Computed properties of ScCuOTe (Pmm2)

The formula and the starting structure were drawn at random, so another structure may well be more stable.

Method
PBEsol: plane-wave DFT (VASP), gave the structure
SevenNet-l3i5: machine-learned potential, relaxed for itself

Computing times, on virtual CPUs of a shared server
Method | k-points | One run
PBEsol (VASP) | 8×7×7 | 74 s on 1 CPU
r2SCAN (VASP) | 8×7×7 | 4.3 min on 2 CPUs
SevenNet-l3i5 | n/a | under 1 s on 1 CPU
One run is the wall time to compute the 4-atom cell from scratch, at fixed geometry with those k-points, plus any analysis of its bands, orbitals and charges, which differs between methods.

Properties
Property | Method and value
Formation energy (eV/atom) | PBEsol gives −1.423, SevenNet-l3i5 gives −1.304
Volume per atom (Å³) | PBEsol gives 17.70, SevenNet-l3i5 gives 19.19
Bulk modulus (GPa) | PBEsol gives 81, SevenNet-l3i5 gives 50
Highest TO phonon at Γ (cm⁻¹) | PBEsol gives 437, SevenNet-l3i5 gives 361

It has no band gap in PBEsol.

Stability
At 0 K, PBEsol finds no imaginary vibration at the zone centre, though SevenNet-l3i5 finds it unstable, with imaginary vibration in a supercell of 32 atoms (down to 69i cm⁻¹).

Structure
The crystal is orthorhombic, Pmm2 (No. 25), with a = 3.858 Å, b = 4.070 Å, c = 4.508 Å. Its sites are O 1c (1/2, 0, 0.340); Sc 1d (1/2, 1/2, 0.364); Cu 1a (0, 0, 0.536); Te 1b (0, 1/2, 0.867). Sc has 2 O at 2.04 and 4 Te at 2.95 to 2.98 Å; Cu has 2 O at 2.12 and 2 Te at 2.53 Å.